Relaxed crystal structures

YBO2Se (Cmc21), relaxed in r2SCAN:
{"group": "Cmc2_1", "cell": {"a": 5.636, "b": 16.49, "c": 4.18}, "sites": [["Y", "4a", 0, 0.1805, 0], ["B", "4a", 0, 0.0403, 0.4118], ["O", "4a", 0, 0.0315, 0.0808], ["O", "4a", 0, 0.116, 0.5155], ["Se", "4a", 0, 0.3101, 0.5077]]}

HgHf(BO3)2 (R-3), relaxed in r2SCAN:
{"group": "R-3", "cell": {"a": 4.957, "c": 15.846}, "sites": [["Hf", "3a", 0, 0, 0], ["Hg", "3b", 0, 0, 0.5], ["B", "6c", 0, 0, 0.2558], ["O", "18f", 0.2946, 0.0385, 0.2563]]}

HgSn(BO3)2 (R-3), relaxed in r2SCAN:
{"group": "R-3", "cell": {"a": 4.897, "c": 15.957}, "sites": [["Sn", "3a", 0, 0, 0], ["Hg", "3b", 0, 0, 0.5], ["B", "6c", 0, 0, 0.2595], ["O", "18f", 0.2959, 0.0329, 0.2581]]}

AcBO3 (R3m), relaxed in r2SCAN:
{"group": "R3m", "cell": {"a": 5.233, "c": 8.389}, "sites": [["Ac", "3a", 0, 0, 0], ["B", "3a", 0, 0, 0.4461], ["O", "9b", 0.1513, -0.1513, 0.4375]]}

AcBO3 (P63mc), relaxed in r2SCAN:
{"group": "P6_3mc", "cell": {"a": 5.196, "c": 5.711}, "sites": [["Ac", "2b", "1/3", "2/3", 0], ["B", "2a", 0, 0, 0.6621], ["O", "6c", 0.1526, -0.1526, 0.6558]]}
